Relaxed structures: P63/mmc Li3P(10-10) on F-43m CdSe(111)A

2 cells of Li3P(10-10) on 4 of CdSe(111)A, with [1-21-3] along [10-1]; the film is strained by +2.4% and −0.7% in the plane and −0.3% along its normal. The learned potential PET-MAD placed the film on the substrate, for up to three pairs of terminations. DFT then relaxed up to 6 Å on each side of the interface, with the rest of the substrate held and the rest of the film rigid, and the same atoms of each slab alone.

The interface (28 Cd, 84 Li, 28 P and 28 Se atoms), relaxed in r2SCAN+rVV10:
168
Lattice="8.6421 0 0 -4.3211 7.4843 0 0 0 64" pbc="T T F"
Cd 6.511 1.247 7.348
Se -2.156 6.238 8.161
Se -0.074 2.449 8.39
Se 4.425 2.437 8.371
Se 2.169 6.333 8.369
Cd 2.185 3.738 9.059
Cd -0.165 7.38 9.349
Cd -2.152 3.948 9.356
Cd -4.14 7.378 9.357
Se 2.161 3.742 11.775
Se -2.161 3.747 11.976
Se -4.319 7.482 11.975
Se -0.003 7.481 11.971
Cd 2.161 1.247 12.791
Cd 6.482 1.247 12.791
Cd 0 4.989 12.791
Cd 4.321 4.989 12.791
Se 2.161 1.247 15.437
Se 6.482 1.247 15.437
Se 0 4.989 15.437
Se 4.321 4.989 15.437
Cd 0 2.495 16.319
Cd 4.321 2.495 16.319
Cd -2.16 6.237 16.319
Cd 2.16 6.237 16.319
Se 0 2.495 18.965
Se 4.321 2.495 18.965
Se -2.16 6.237 18.965
Se 2.16 6.237 18.965
Cd 0 0 19.847
Cd 4.321 0 19.847
Cd -2.16 3.742 19.847
Cd 2.161 3.742 19.847
Se 0 0 22.493
Se 4.321 0 22.493
Se -2.16 3.742 22.493
Se 2.161 3.742 22.493
Cd 2.161 1.247 23.375
Cd 6.482 1.247 23.375
Cd 0 4.989 23.375
Cd 4.321 4.989 23.375
Se 2.111 1.216 26.049
Se 6.515 1.196 25.992
Se -0.02 5.002 26.034
Se 4.313 5.022 25.99
Cd 4.332 2.483 26.656
Cd -0.041 2.52 26.931
Cd -2.178 6.192 26.99
Cd 2.15 6.201 26.954
Se 4.576 2.658 29.286
Se -0.057 2.545 29.588
Se -2.22 6.28 29.645
Se 2.268 6.283 29.569
Li 0.03 0.135 30.02
Cd 4.289 0.271 30.231
Cd 2.325 3.521 30.212
Cd -2.125 3.822 30.758
Li 0.785 5.468 31.422
Li 3.78 5.537 31.922
Li 0.166 2.459 32.34
Li -2.171 6.399 32.379
Li 6.516 1.065 32.479
P 2.15 3.859 32.717
P 0.026 7.45 32.73
Li 4.307 2.597 33.154
P -2.1 3.687 33.365
P 0.003 0.025 33.488
Li 2.237 1.294 33.658
Li -0.023 4.999 33.789
Li 2.105 6.232 33.799
Li 5.183 5.466 34.636
Li -1.016 1.873 34.788
Li 4.301 0.06 35.01
Li 2.148 3.696 35.005
Li 1.066 0.515 36.02
Li 5.294 3.002 36.076
P 1.011 5.582 36.132
P 3.148 1.829 36.158
Li -1.167 4.369 36.175
Li 3.18 6.846 36.151
Li 5.321 0.567 37.315
P 7.484 1.82 37.335
Li 1.006 3.075 37.315
Li 3.16 4.309 37.315
P 5.324 5.562 37.335
Li -1.154 6.817 37.315
Li 3.165 1.822 38.52
Li 6.405 3.693 38.54
Li 1.005 5.564 38.52
Li 4.245 7.435 38.54
Li 6.406 1.207 39.746
Li -0.08 2.435 39.745
P 2.083 3.69 39.726
Li 4.246 4.949 39.746
Li -2.24 6.178 39.745
P -0.077 7.432 39.726
Li 2.087 1.204 40.96
Li 4.24 2.438 40.96
P 6.404 3.691 40.98
Li -0.074 4.946 40.96
Li 2.08 6.18 40.96
P 4.243 7.433 40.98
Li 7.485 1.822 42.185
Li 2.085 3.693 42.165
Li 5.325 5.564 42.185
Li -0.075 7.435 42.165
Li 1 0.564 43.389
P 3.163 1.819 43.371
Li 5.326 3.078 43.391
Li -1.16 4.306 43.389
P 1.003 5.561 43.371
Li 3.165 6.821 43.391
Li 5.321 0.567 44.605
P 7.484 1.82 44.625
Li 1.006 3.075 44.605
Li 3.16 4.309 44.605
P 5.324 5.562 44.625
Li -1.154 6.817 44.605
Li 3.165 1.822 45.81
Li 6.405 3.693 45.83
Li 1.005 5.564 45.81
Li 4.245 7.435 45.83
Li 6.406 1.207 47.036
Li -0.08 2.435 47.035
P 2.083 3.69 47.016
Li 4.246 4.949 47.036
Li -2.24 6.178 47.035
P -0.077 7.432 47.016
Li 2.087 1.204 48.25
Li 4.24 2.438 48.25
Li -0.074 4.946 48.25
Li 2.08 6.18 48.25
P 6.404 3.691 48.27
P 4.243 7.433 48.27
Li 7.485 1.822 49.475
Li 2.085 3.693 49.455
Li 5.325 5.564 49.475
Li -0.075 7.435 49.455
Li 1 0.564 50.68
P 3.163 1.819 50.661
Li 5.326 3.078 50.681
Li -1.16 4.306 50.68
P 1.003 5.561 50.661
Li 3.165 6.821 50.681
Li 5.319 0.574 51.891
P 7.485 1.82 51.887
Li 1.006 3.069 51.89
Li 3.159 4.316 51.891
P 5.324 5.562 51.887
Li -1.155 6.811 51.89
Li 3.169 1.823 53.099
Li 6.408 3.693 53.081
Li 1.008 5.565 53.099
Li 4.248 7.436 53.081
Li 6.41 1.204 54.285
Li -0.086 2.44 54.286
Li 4.25 4.947 54.285
Li -2.246 6.183 54.286
P 2.083 3.69 54.399
P -0.077 7.432 54.399
Li 2.021 1.159 55.409
Li 4.305 2.484 55.416
Li -0.14 4.901 55.409
Li 2.145 6.227 55.416
P 6.406 3.691 55.498
P 4.245 7.433 55.498
Li 7.49 1.821 56.69
Li 5.329 5.563 56.69

The strained slab of P63/mmc Li3P(10-10) alone (84 Li and 28 P atoms), relaxed in r2SCAN+rVV10:
112
Lattice="8.6421 0 0 -4.3211 7.4843 0 0 0 38.4" pbc="T T F"
Li 3.163 1.816 6.508
Li 1.002 5.558 6.508
P 2.08 3.687 7.699
P -0.08 7.429 7.699
Li 6.339 1.155 7.786
Li -0.018 2.479 7.785
Li 4.178 4.897 7.786
Li -2.178 6.221 7.785
P 6.403 3.686 8.798
P 4.243 7.428 8.798
Li 2.088 1.2 8.911
Li 4.235 2.435 8.913
Li -0.072 4.942 8.911
Li 2.074 6.178 8.913
Li 7.484 1.816 10.099
Li 2.081 3.687 10.116
Li 5.323 5.558 10.099
Li -0.079 7.43 10.116
Li 0.999 0.567 11.306
P 3.162 1.816 11.31
Li 5.325 3.066 11.307
Li -1.162 4.309 11.306
P 1.001 5.558 11.31
Li 3.164 6.808 11.307
Li 5.319 0.562 12.517
P 7.483 1.815 12.537
Li 1.005 3.071 12.517
Li 3.159 4.304 12.517
P 5.322 5.558 12.537
Li -1.156 6.813 12.517
Li 3.164 1.817 13.722
Li 6.404 3.688 13.742
Li 1.004 5.56 13.722
Li 4.243 7.43 13.742
Li 6.405 1.202 14.948
Li -0.081 2.431 14.947
P 2.082 3.685 14.928
Li 4.245 4.945 14.948
Li -2.242 6.173 14.947
P -0.079 7.428 14.928
Li 2.085 1.2 16.162
Li 4.239 2.433 16.162
P 6.402 3.686 16.182
Li -0.075 4.942 16.162
Li 2.079 6.175 16.162
P 4.242 7.429 16.182
Li 7.484 1.817 17.387
Li 2.084 3.688 17.367
Li 5.323 5.559 17.387
Li -0.077 7.431 17.367
Li 0.999 0.559 18.592
P 3.162 1.814 18.573
Li 5.325 3.074 18.593
Li -1.161 4.302 18.592
P 1.002 5.556 18.573
Li 3.164 6.816 18.593
Li 5.319 0.562 19.807
P 7.483 1.815 19.827
Li 1.005 3.071 19.807
Li 3.159 4.304 19.807
P 5.322 5.558 19.827
Li -1.156 6.813 19.807
Li 3.164 1.817 21.012
Li 6.404 3.688 21.032
Li 1.004 5.56 21.012
Li 4.243 7.43 21.032
Li 6.405 1.202 22.238
Li -0.081 2.431 22.237
P 2.082 3.685 22.218
Li 4.245 4.945 22.238
Li -2.242 6.173 22.237
P -0.079 7.428 22.218
Li 2.085 1.2 23.452
Li 4.239 2.433 23.452
P 6.402 3.686 23.472
Li -0.075 4.942 23.452
Li 2.079 6.175 23.452
P 4.242 7.429 23.472
Li 7.484 1.817 24.677
Li 2.084 3.688 24.657
Li 5.323 5.559 24.677
Li -0.077 7.431 24.657
Li 0.999 0.559 25.882
P 3.162 1.814 25.863
Li 5.325 3.074 25.883
Li -1.161 4.302 25.882
P 1.002 5.556 25.863
Li 3.164 6.816 25.883
Li 5.318 0.569 27.093
P 7.483 1.815 27.09
Li 1.005 3.064 27.092
Li 3.157 4.311 27.093
P 5.323 5.557 27.09
Li -1.156 6.806 27.092
Li 3.167 1.818 28.301
Li 6.407 3.689 28.283
Li 1.007 5.56 28.301
Li 4.247 7.431 28.283
Li 6.409 1.2 29.488
Li -0.087 2.436 29.488
Li 4.248 4.942 29.488
Li -2.248 6.178 29.488
P 2.082 3.685 29.601
P -0.078 7.427 29.601
Li 2.019 1.154 30.611
Li 4.304 2.48 30.618
Li -0.141 4.896 30.611
Li 2.143 6.222 30.618
P 6.405 3.686 30.701
P 4.244 7.428 30.701
Li 7.489 1.816 31.892
Li 5.328 5.558 31.892

The interface (28 Cd, 84 Li, 28 P and 28 Se atoms), relaxed in r2SCAN+rVV10:
168
Lattice="8.6421 0 0 -4.3211 7.4843 0 0 0 64" pbc="T T F"
Se 4.333 2.441 7.421
Se -2.095 6.274 7.426
Se 2.122 6.269 7.425
Cd 4.337 0.007 8.494
Cd 2.609 3.998 8.52
Cd 6.061 3.998 8.513
Cd 4.332 6.992 8.513
Se 0.007 0.017 11.104
Se -2.147 3.741 11.107
Se 2.156 3.742 11.108
Se 4.327 0.004 11.15
Cd 2.181 1.246 11.997
Cd 6.475 1.244 11.996
Cd 0.003 5.009 11.997
Cd 4.327 4.996 12.011
Se 2.161 1.247 14.646
Se 6.482 1.247 14.646
Se 0 4.989 14.646
Se 4.321 4.989 14.646
Cd 0 2.495 15.528
Cd 4.321 2.495 15.528
Cd -2.16 6.237 15.528
Cd 2.16 6.237 15.528
Se 0 2.495 18.174
Se 4.321 2.495 18.174
Se -2.16 6.237 18.174
Se 2.16 6.237 18.174
Cd 0 0 19.056
Cd 4.321 0 19.056
Cd -2.16 3.742 19.056
Cd 2.161 3.742 19.056
Se 0 0 21.702
Se 4.321 0 21.702
Se -2.16 3.742 21.702
Se 2.161 3.742 21.702
Cd 2.161 1.247 22.584
Cd 6.482 1.247 22.584
Cd 0 4.989 22.584
Cd 4.321 4.989 22.584
Se 2.161 1.247 25.231
Se 6.482 1.247 25.231
Se 0 4.989 25.231
Se 4.321 4.989 25.231
Cd -0.021 2.481 26.051
Cd 4.346 2.478 26.068
Cd -2.156 6.237 26.147
Cd 2.16 6.265 26.073
Se -0.09 2.442 28.679
Se 4.488 2.372 28.695
Se 2.137 6.425 28.699
Se -2.145 6.251 28.836
Cd 2.231 3.768 28.876
Cd -2.161 3.762 29.844
Cd -4.312 7.471 29.846
Cd -0.019 7.467 29.987
Li -0.013 2.488 31.338
Se 2.238 3.793 31.418
Li -2.2 6.216 31.502
Li 4.444 2.503 31.637
Li 2.228 6.343 31.649
P 0.06 0.066 32.468
P -2.076 3.766 32.464
P -0.054 7.457 32.629
Li 2.162 1.598 32.711
Li 0.296 4.822 32.71
Li 6.442 1.234 33.025
Li 3.96 4.782 33.126
Li -2.201 6.22 33.892
Li -0.061 2.46 34.128
P 2.023 3.665 34.431
Li 6.307 3.672 35.011
Li 4.165 7.372 35.011
Li 3.35 1.898 35.12
Li 1.156 5.699 35.119
Li 3.328 4.42 36.319
P 7.542 1.865 36.378
P -3.119 5.688 36.351
Li 1.094 3.129 36.529
Li 5.507 0.692 36.685
Li -1.071 6.866 36.709
Li 1.143 0.659 37.609
P 3.306 1.913 37.629
Li 5.471 3.168 37.609
Li -1.018 4.402 37.609
P 1.146 5.655 37.629
Li 3.31 6.91 37.609
Li 4.388 0.044 38.834
Li -1.012 1.915 38.814
Li 2.227 3.786 38.834
Li -3.173 5.657 38.814
P 0.066 0.041 40.02
Li 2.229 1.3 40.04
Li 4.385 2.528 40.039
P -2.095 3.783 40.02
Li 0.068 5.042 40.04
Li 2.224 6.27 40.039
P 4.387 0.042 41.274
Li 6.551 1.297 41.254
Li 0.063 2.53 41.254
P 2.226 3.784 41.274
Li 4.39 5.039 41.254
Li -2.098 6.273 41.254
Li 0.068 0.044 42.459
Li 3.308 1.915 42.479
Li -2.093 3.786 42.459
Li 1.147 5.657 42.479
Li 5.465 0.657 43.684
P -1.014 1.912 43.665
Li 1.148 3.171 43.685
Li 3.304 4.399 43.684
P -3.175 5.654 43.665
Li -1.012 6.913 43.685
Li 1.143 0.659 44.899
P 3.306 1.913 44.919
Li 5.471 3.168 44.899
Li -1.018 4.402 44.899
P 1.146 5.655 44.919
Li 3.31 6.91 44.899
Li 4.388 0.044 46.124
Li -1.012 1.915 46.104
Li 2.227 3.786 46.124
Li -3.173 5.657 46.104
P 0.066 0.041 47.31
Li 2.229 1.3 47.33
Li 4.385 2.528 47.329
P -2.095 3.783 47.31
Li 0.068 5.042 47.33
Li 2.224 6.27 47.329
Li 6.551 1.297 48.544
Li 0.063 2.53 48.544
Li 4.39 5.039 48.544
Li -2.098 6.273 48.544
P 4.387 0.042 48.564
P 2.226 3.784 48.564
Li 0.068 0.044 49.749
Li -2.093 3.786 49.749
Li 3.308 1.915 49.769
Li 1.147 5.657 49.769
Li 5.465 0.657 50.974
P -1.014 1.912 50.955
Li 1.148 3.171 50.975
Li 3.304 4.399 50.974
P -3.175 5.654 50.955
Li -1.012 6.913 50.975
Li 1.141 0.666 52.185
P 3.307 1.913 52.182
Li 5.47 3.162 52.184
Li -1.019 4.409 52.185
P 1.146 5.655 52.182
Li 3.31 6.904 52.184
Li 4.391 0.044 53.375
Li -1.009 1.915 53.393
Li 2.231 3.786 53.375
Li -3.17 5.657 53.393
Li 2.232 1.297 54.58
Li 4.379 2.533 54.58
Li 0.072 5.039 54.58
Li 2.218 6.275 54.58
P 0.066 0.041 54.693
P -2.094 3.783 54.693
Li 6.485 1.252 55.703
Li 0.128 2.577 55.71
Li 4.325 4.994 55.703
Li -2.033 6.319 55.71
P 4.389 0.042 55.792
P 2.228 3.784 55.792
Li 3.312 1.914 56.984
Li 1.152 5.656 56.984
